Relaxed structures: Zn3Al2Te6

In Zn3Al2Te6, a fraction x of the Zn atoms was replaced by Cu. Every composition used one cell of 11 atoms with 3 of these sites, and the atoms and the lattice relaxed.

Zn3Al2Te6 (R3), relaxed in r2SCAN (VASP):
{"group": "R3", "cell": {"a": 7.428, "c": 21.01}, "sites": [["Al", "3a", 0, 0, 0.4998], ["Al", "3a", 0, 0, 0.8357], ["Te", "3a", 0, 0, 0.0523], ["Te", "3a", 0, 0, 0.373], ["Te", "3a", 0, 0, 0.7091], ["Te", "9b", 0.0013, 0.3265, 0.2069], ["Zn", "9b", 0.0234, 0.3507, 0.6666]]}

Zn3Al2Te6 (R3), relaxed in PBEsol (VASP):
{"group": "R3", "cell": {"a": 7.345, "c": 20.802}, "sites": [["Al", "3a", 0, 0, 0.5008], ["Al", "3a", 0, 0, 0.8359], ["Te", "3a", 0, 0, 0.0544], ["Te", "3a", 0, 0, 0.373], ["Te", "3a", 0, 0, 0.7081], ["Te", "9b", 0.0007, 0.316, 0.2065], ["Zn", "9b", 0.0235, 0.3518, 0.6662]]}

Zn2CuAl2Te6 (P1), relaxed in PBEsol (VASP):
11
Lattice="3.6935 2.0597 6.8912 -3.5645 2.0468 6.8263 0.0532 -4.2407 6.9" pbc="T T T"
Te 0.079 0.031 1.076
Te 0.023 0.005 7.705
Al 0.068 -0.098 10.347
Te 2.589 0.08 11.128
Te -1.288 2.026 11.137
Te -1.053 -2.331 11.17
Cu -1.165 -2.18 13.718
Zn 2.597 -0.197 13.752
Zn -0.994 2.12 13.757
Te 0.093 -0.142 14.565
Al 0.16 -0.131 17.215

ZnCu2Al2Te6 (P1), relaxed in PBEsol (VASP):
11
Lattice="3.5522 2.0064 6.8105 -3.5936 1.9978 6.8352 -0.0281 -4.2272 6.8912" pbc="T T T"
Te 0.072 -0.076 1.054
Zn -1.154 -2.275 6.901
Te -0.004 -0.006 7.684
Al -0.066 -0.099 10.319
Te -1.135 -2.365 11.118
Te 2.447 0.062 11.1
Te -1.432 1.989 11.14
Cu -1.317 -2.232 13.657
Cu -1.19 1.995 13.682
Te -0.121 -0.157 14.483
Al -0.075 -0.199 17.13

Cu3Al2Te6 (R3), relaxed in PBEsol (VASP):
{"group": "R3", "cell": {"a": 7.097, "c": 20.426}, "sites": [["Al", "3a", 0, 0, 0.1668], ["Al", "3a", 0, 0, 0.4969], ["Cu", "9b", 0.0125, 0.3446, 0.6668], ["Te", "3a", 0, 0, 0.2963], ["Te", "3a", 0, 0, 0.6257], ["Te", "3a", 0, 0, 0.9506], ["Te", "9b", 0.0028, 0.3037, 0.7909]]}
